Relaxed structures from a DFT study of Ag substituting for Si at the (112)[1-10] symmetric tilt grain boundary in C11b MoSi2

They can include metastable forms and reference structures, such as a clean host or a free molecule. Learned potentials proposed many of the starting structures, and made any amorphous part.

A slab (AgMo56Si111), relaxed in r2SCAN with the first 20 atoms held:
168
Lattice="9.056 0 0 4.528 9.0347 0 0 0 40.27" pbc="T T F"
Si 5.659 2.78 17.809
Si 10.187 2.78 17.809
Si 5.659 7.297 17.809
Si 10.187 7.297 17.809
Si 3.395 4.061 18.023
Si 7.923 4.061 18.023
Si 7.923 8.578 18.023
Si 12.451 8.578 18.023
Mo 1.131 0.563 19.155
Mo 5.659 0.563 19.155
Mo 5.659 5.081 19.155
Mo 10.187 5.081 19.155
Si 3.395 4.065 20.284
Si 7.923 4.065 20.284
Si 7.923 8.582 20.284
Si 12.451 8.582 20.284
Si 5.659 2.782 20.499
Si 10.187 2.782 20.499
Si 5.659 7.3 20.499
Si 10.187 7.3 20.499
Si 3.394 2.139 6.498
Si 7.922 2.139 6.498
Si 3.394 6.656 6.498
Si 7.922 6.656 6.498
Mo 5.658 2.809 7.292
Mo 10.186 2.809 7.292
Mo 5.658 7.326 7.292
Mo 10.186 7.326 7.292
Si 3.394 3.993 7.931
Si 7.922 3.993 7.931
Si 7.922 8.511 7.931
Si 12.45 8.511 7.931
Si 1.13 0.597 8.425
Si 5.658 0.597 8.425
Si 5.658 5.115 8.425
Si 10.186 5.115 8.425
Mo 3.394 1.732 9.191
Mo 7.922 1.732 9.191
Mo 3.394 6.249 9.191
Mo 7.922 6.249 9.191
Si 5.658 2.846 9.805
Si 10.186 2.846 9.805
Si 5.658 7.363 9.805
Si 10.186 7.363 9.805
Si 3.394 3.993 10.47
Si 7.922 3.993 10.47
Si 7.922 8.511 10.47
Si 12.45 8.511 10.47
Mo 1.13 0.601 11.131
Mo 5.658 0.601 11.131
Mo 5.658 5.118 11.131
Mo 10.186 5.118 11.131
Si 3.394 1.725 11.763
Si 7.922 1.725 11.763
Si 3.394 6.242 11.763
Si 7.922 6.242 11.763
Si 5.658 2.868 12.448
Si 10.186 2.868 12.448
Si 5.658 7.385 12.448
Si 10.186 7.385 12.448
Mo 3.394 3.997 13.073
Mo 7.922 3.997 13.073
Mo 7.922 8.514 13.073
Mo 12.45 8.514 13.073
Si 1.13 0.598 13.729
Si 5.658 0.598 13.729
Si 5.658 5.115 13.729
Si 10.186 5.115 13.729
Si 3.394 1.743 14.412
Si 7.923 1.743 14.412
Si 3.395 6.26 14.412
Si 7.923 6.26 14.412
Mo 5.659 2.866 15.064
Mo 10.186 2.866 15.064
Mo 5.659 7.384 15.064
Mo 10.187 7.384 15.064
Si 3.394 4.001 15.598
Si 7.923 4.001 15.598
Si 7.923 8.519 15.598
Si 12.451 8.519 15.598
Si 1.131 0.605 16.402
Si 5.659 0.605 16.402
Si 5.659 5.122 16.402
Si 10.187 5.122 16.402
Mo 3.395 1.738 16.955
Mo 7.923 1.738 16.955
Mo 3.395 6.256 16.955
Mo 7.923 6.256 16.955
Mo 3.395 1.741 21.354
Mo 7.923 1.741 21.354
Mo 3.395 6.259 21.354
Mo 7.923 6.259 21.354
Si 1.131 0.607 21.904
Si 5.659 0.606 21.903
Si 5.659 5.124 21.904
Si 10.187 5.124 21.902
Si 3.395 4.004 22.709
Si 7.923 4.004 22.709
Si 7.923 8.521 22.71
Si 12.451 8.521 22.71
Mo 5.659 2.868 23.243
Mo 10.187 2.868 23.245
Mo 5.659 7.386 23.246
Mo 10.187 7.386 23.245
Si 3.395 1.748 23.897
Si 7.924 1.748 23.897
Si 3.396 6.265 23.897
Si 7.923 6.265 23.897
Si 1.131 0.6 24.575
Si 5.659 0.6 24.573
Si 5.659 5.117 24.573
Si 10.187 5.117 24.569
Mo 3.396 4 25.237
Mo 7.923 4 25.237
Mo 7.921 8.519 25.238
Mo 12.454 8.519 25.238
Si 5.659 2.876 25.858
Si 10.187 2.877 25.862
Si 5.659 7.395 25.862
Si 10.187 7.395 25.86
Si 3.395 1.728 26.544
Si 7.924 1.728 26.544
Si 3.396 6.249 26.547
Si 7.923 6.249 26.547
Mo 1.132 0.608 27.185
Mo 5.66 0.608 27.172
Mo 5.66 5.124 27.177
Mo 10.187 5.128 27.163
Si 3.395 4.002 27.838
Si 7.924 4.002 27.838
Si 12.452 8.518 27.85
Si 7.923 8.519 27.85
Si 10.187 2.849 28.509
Si 5.66 2.854 28.503
Si 5.66 7.372 28.5
Si 10.188 7.371 28.498
Mo 3.405 1.729 29.137
Mo 7.914 1.729 29.137
Mo 3.392 6.251 29.137
Mo 7.928 6.25 29.137
Si 1.132 0.609 29.823
Si 5.66 0.593 29.791
Si 5.66 5.129 29.808
Si 10.188 5.111 29.76
Si 3.398 3.981 30.459
Si 7.922 3.981 30.458
Si 7.891 8.492 30.496
Si 12.484 8.492 30.496
Mo 10.188 2.931 31.035
Mo 5.659 2.843 31.069
Mo 5.66 7.315 31.058
Mo 10.188 7.366 31.066
Si 3.393 1.708 31.797
Si 7.926 1.707 31.796
Si 3.408 6.244 31.865
Si 7.911 6.243 31.865
Si 5.66 0.609 32.336
Si 10.187 5.136 32.278
Si 5.659 5.098 32.355
Mo 3.356 3.922 32.984
Mo 7.962 3.92 32.983
Mo 7.95 8.468 32.986
Mo 12.425 8.468 32.985
Ag 1.132 1.399 33.436
Si 5.66 7.936 33.623
Si 5.659 3.228 33.74
Si 10.188 7.719 33.697
Si 10.188 3.799 34.159

A slab (AgMo56Si111), relaxed in r2SCAN with the first 20 atoms held:
168
Lattice="9.056 0 0 4.528 9.0347 0 0 0 40.27" pbc="T T F"
Si 5.659 2.78 17.809
Si 10.187 2.78 17.809
Si 5.659 7.297 17.809
Si 10.187 7.297 17.809
Si 3.395 4.061 18.023
Si 7.923 4.061 18.023
Si 7.923 8.578 18.023
Si 12.451 8.578 18.023
Mo 1.131 0.563 19.155
Mo 5.659 0.563 19.155
Mo 5.659 5.081 19.155
Mo 10.187 5.081 19.155
Si 3.395 4.065 20.284
Si 7.923 4.065 20.284
Si 7.923 8.582 20.284
Si 12.451 8.582 20.284
Si 5.659 2.782 20.499
Si 10.187 2.782 20.499
Si 5.659 7.3 20.499
Si 10.187 7.3 20.499
Si 3.394 2.139 6.498
Si 7.922 2.139 6.498
Si 3.394 6.656 6.498
Si 7.922 6.656 6.498
Mo 5.658 2.809 7.292
Mo 10.186 2.809 7.292
Mo 5.658 7.326 7.292
Mo 10.186 7.326 7.292
Si 3.394 3.993 7.931
Si 7.922 3.993 7.931
Si 7.922 8.511 7.931
Si 12.45 8.511 7.931
Si 1.13 0.597 8.425
Si 5.658 0.597 8.425
Si 5.658 5.115 8.425
Si 10.186 5.115 8.425
Mo 3.394 1.732 9.191
Mo 7.922 1.732 9.191
Mo 3.394 6.249 9.191
Mo 7.922 6.249 9.191
Si 5.658 2.846 9.805
Si 10.186 2.846 9.805
Si 5.658 7.363 9.805
Si 10.186 7.363 9.805
Si 3.394 3.993 10.47
Si 7.922 3.993 10.47
Si 7.922 8.511 10.47
Si 12.45 8.511 10.47
Mo 1.13 0.601 11.131
Mo 5.658 0.601 11.131
Mo 5.658 5.118 11.131
Mo 10.186 5.118 11.131
Si 3.394 1.725 11.763
Si 7.922 1.725 11.763
Si 3.394 6.242 11.763
Si 7.922 6.242 11.763
Si 5.658 2.868 12.448
Si 10.186 2.868 12.448
Si 5.658 7.385 12.448
Si 10.186 7.385 12.448
Mo 3.394 3.997 13.073
Mo 7.922 3.997 13.073
Mo 7.922 8.514 13.073
Mo 12.45 8.514 13.073
Si 1.13 0.598 13.729
Si 5.658 0.598 13.729
Si 5.658 5.115 13.729
Si 10.186 5.115 13.729
Si 3.394 1.743 14.412
Si 7.923 1.743 14.412
Si 3.395 6.26 14.412
Si 7.923 6.26 14.412
Mo 5.659 2.866 15.064
Mo 10.186 2.866 15.064
Mo 5.659 7.384 15.064
Mo 10.187 7.384 15.064
Si 3.394 4.001 15.598
Si 7.923 4.001 15.598
Si 7.923 8.519 15.598
Si 12.451 8.519 15.598
Si 1.131 0.605 16.402
Si 5.659 0.605 16.402
Si 5.659 5.122 16.402
Si 10.187 5.122 16.402
Mo 3.395 1.738 16.955
Mo 7.923 1.738 16.955
Mo 3.395 6.256 16.955
Mo 7.923 6.256 16.955
Mo 3.397 1.741 21.354
Mo 7.925 1.741 21.354
Mo 3.397 6.259 21.354
Mo 7.925 6.259 21.354
Si 1.133 0.606 21.904
Si 5.661 0.606 21.904
Si 5.661 5.124 21.903
Si 10.189 5.124 21.904
Si 3.398 4.003 22.71
Si 7.926 4.003 22.71
Si 7.926 8.521 22.71
Si 12.454 8.521 22.71
Mo 5.663 2.868 23.244
Mo 10.19 2.868 23.244
Mo 5.662 7.386 23.243
Mo 10.191 7.385 23.244
Si 3.399 1.747 23.897
Si 7.927 1.747 23.897
Si 3.399 6.264 23.897
Si 7.927 6.264 23.897
Si 1.136 0.6 24.574
Si 5.664 0.599 24.575
Si 5.664 5.117 24.572
Si 10.192 5.117 24.574
Mo 3.401 4 25.237
Mo 7.928 4 25.237
Mo 7.928 8.517 25.237
Mo 12.457 8.517 25.237
Si 5.665 2.876 25.861
Si 10.193 2.877 25.861
Si 5.665 7.394 25.861
Si 10.193 7.394 25.862
Si 3.401 1.73 26.547
Si 7.93 1.73 26.547
Si 3.402 6.246 26.547
Si 7.929 6.246 26.547
Mo 1.138 0.61 27.172
Mo 5.666 0.607 27.174
Mo 5.666 5.126 27.173
Mo 10.194 5.126 27.173
Si 3.402 4.001 27.841
Si 7.93 4.002 27.841
Si 7.931 8.52 27.84
Si 12.458 8.52 27.841
Si 5.667 2.849 28.503
Si 10.195 2.852 28.499
Si 5.667 7.376 28.504
Si 10.195 7.371 28.506
Mo 3.407 1.732 29.136
Mo 7.927 1.733 29.136
Mo 3.4 6.248 29.137
Mo 7.934 6.248 29.137
Si 1.14 0.617 29.809
Si 5.667 0.605 29.796
Si 5.668 5.118 29.776
Si 10.196 5.126 29.796
Si 3.407 3.976 30.471
Si 7.929 3.976 30.471
Si 7.925 8.498 30.473
Si 12.466 8.498 30.473
Mo 5.668 7.381 31.027
Mo 5.668 2.852 31.083
Mo 10.196 2.866 31.064
Mo 10.196 7.38 31.082
Si 3.406 6.26 31.845
Si 7.93 6.26 31.844
Si 3.371 1.724 31.855
Si 7.965 1.725 31.855
Si 5.668 0.589 32.334
Si 5.668 5.113 32.309
Si 10.197 5.12 32.344
Si 1.14 0.551 32.384
Mo 3.4 3.949 32.976
Mo 7.937 3.949 32.976
Mo 7.93 8.475 32.981
Mo 12.462 8.476 32.981
Si 10.196 3.193 33.722
Si 5.669 3.285 33.783
Si 10.196 7.768 33.776
Ag 5.666 7.066 34.062

A slab (AgMo56Si111), relaxed in r2SCAN with the first 20 atoms held:
168
Lattice="9.056 0 0 4.528 9.0347 0 0 0 40.27" pbc="T T F"
Si 5.659 2.78 17.809
Si 10.187 2.78 17.809
Si 5.659 7.297 17.809
Si 10.187 7.297 17.809
Si 3.395 4.061 18.023
Si 7.923 4.061 18.023
Si 7.923 8.578 18.023
Si 12.451 8.578 18.023
Mo 1.131 0.563 19.155
Mo 5.659 0.563 19.155
Mo 5.659 5.081 19.155
Mo 10.187 5.081 19.155
Si 3.395 4.065 20.284
Si 7.923 4.065 20.284
Si 7.923 8.582 20.284
Si 12.451 8.582 20.284
Si 5.659 2.782 20.499
Si 10.187 2.782 20.499
Si 5.659 7.3 20.499
Si 10.187 7.3 20.499
Si 3.394 2.139 6.498
Si 7.922 2.139 6.498
Si 3.394 6.656 6.498
Si 7.922 6.656 6.498
Mo 5.659 2.809 7.292
Mo 10.186 2.809 7.292
Mo 5.659 7.327 7.292
Mo 10.187 7.327 7.292
Si 3.395 3.994 7.931
Si 7.923 3.994 7.931
Si 7.923 8.511 7.931
Si 12.451 8.511 7.931
Si 1.131 0.598 8.425
Si 5.659 0.598 8.425
Si 5.659 5.115 8.425
Si 10.187 5.115 8.425
Mo 3.395 1.732 9.191
Mo 7.923 1.732 9.191
Mo 3.395 6.249 9.191
Mo 7.923 6.249 9.191
Si 5.659 2.846 9.805
Si 10.187 2.846 9.805
Si 5.659 7.364 9.805
Si 10.187 7.364 9.805
Si 3.395 3.994 10.471
Si 7.923 3.994 10.471
Si 7.923 8.511 10.471
Si 12.451 8.511 10.471
Mo 1.131 0.601 11.131
Mo 5.659 0.601 11.131
Mo 5.659 5.119 11.131
Mo 10.187 5.119 11.131
Si 3.395 1.725 11.763
Si 7.923 1.725 11.763
Si 3.395 6.243 11.763
Si 7.923 6.243 11.763
Si 5.659 2.868 12.448
Si 10.187 2.868 12.448
Si 5.659 7.385 12.448
Si 10.187 7.385 12.448
Mo 3.395 3.997 13.073
Mo 7.923 3.997 13.073
Mo 7.923 8.514 13.073
Mo 12.451 8.514 13.073
Si 1.131 0.598 13.729
Si 5.659 0.598 13.729
Si 5.659 5.115 13.729
Si 10.187 5.115 13.729
Si 3.395 1.743 14.412
Si 7.923 1.743 14.412
Si 3.395 6.261 14.412
Si 7.923 6.261 14.412
Mo 5.659 2.867 15.064
Mo 10.187 2.867 15.064
Mo 5.659 7.384 15.064
Mo 10.187 7.384 15.064
Si 3.395 4.001 15.598
Si 7.923 4.001 15.598
Si 7.923 8.519 15.598
Si 12.451 8.519 15.598
Si 1.131 0.605 16.402
Si 5.659 0.605 16.402
Si 5.659 5.122 16.402
Si 10.187 5.122 16.402
Mo 3.395 1.739 16.955
Mo 7.923 1.739 16.955
Mo 3.395 6.256 16.955
Mo 7.923 6.256 16.955
Mo 3.395 1.741 21.354
Mo 7.923 1.741 21.354
Mo 3.395 6.259 21.354
Mo 7.923 6.259 21.354
Si 1.131 0.606 21.904
Si 5.659 0.606 21.904
Si 5.659 5.124 21.903
Si 10.187 5.124 21.903
Si 3.395 4.003 22.71
Si 7.923 4.003 22.709
Si 7.923 8.521 22.709
Si 12.451 8.521 22.709
Mo 5.659 2.868 23.244
Mo 10.187 2.868 23.243
Mo 5.659 7.386 23.243
Mo 10.187 7.385 23.244
Si 3.395 1.747 23.897
Si 7.923 1.747 23.896
Si 3.395 6.264 23.897
Si 7.923 6.264 23.897
Si 1.131 0.6 24.575
Si 5.659 0.599 24.574
Si 5.659 5.117 24.572
Si 10.187 5.117 24.573
Mo 3.395 4 25.237
Mo 7.922 3.999 25.236
Mo 7.923 8.517 25.237
Mo 12.451 8.517 25.237
Si 5.659 2.877 25.862
Si 10.187 2.877 25.861
Si 5.659 7.394 25.862
Si 10.187 7.394 25.861
Si 3.395 1.729 26.548
Si 7.923 1.729 26.545
Si 3.395 6.247 26.547
Si 7.921 6.246 26.545
Mo 1.132 0.61 27.172
Mo 5.659 0.608 27.175
Mo 5.658 5.125 27.171
Mo 10.187 5.126 27.172
Si 3.396 4.002 27.841
Si 7.922 4.003 27.839
Si 7.922 8.519 27.84
Si 12.452 8.52 27.84
Si 5.661 2.854 28.507
Si 10.187 2.851 28.5
Si 5.656 7.376 28.51
Si 10.186 7.37 28.503
Mo 3.401 1.731 29.139
Mo 7.921 1.73 29.13
Mo 3.389 6.249 29.138
Mo 7.926 6.249 29.132
Si 1.131 0.619 29.814
Si 5.662 0.606 29.79
Si 5.659 5.12 29.781
Si 10.185 5.123 29.786
Si 3.398 3.982 30.47
Si 7.922 3.978 30.47
Si 7.918 8.497 30.472
Si 12.454 8.5 30.464
Mo 5.661 7.387 31.034
Mo 5.652 2.862 31.08
Mo 10.195 2.863 31.064
Mo 10.188 7.374 31.089
Si 7.958 1.722 31.843
Si 3.415 6.26 31.845
Si 7.899 6.255 31.829
Si 3.364 1.728 31.857
Si 5.657 0.598 32.318
Si 5.655 5.141 32.319
Si 10.2 5.112 32.322
Si 1.153 0.545 32.391
Mo 3.391 3.945 32.98
Mo 7.924 3.946 32.963
Mo 7.938 8.464 32.978
Mo 12.468 8.497 32.956
Si 10.177 3.212 33.75
Si 5.668 3.345 33.808
Si 10.256 7.796 33.762
Ag 8.576 6.122 34.652
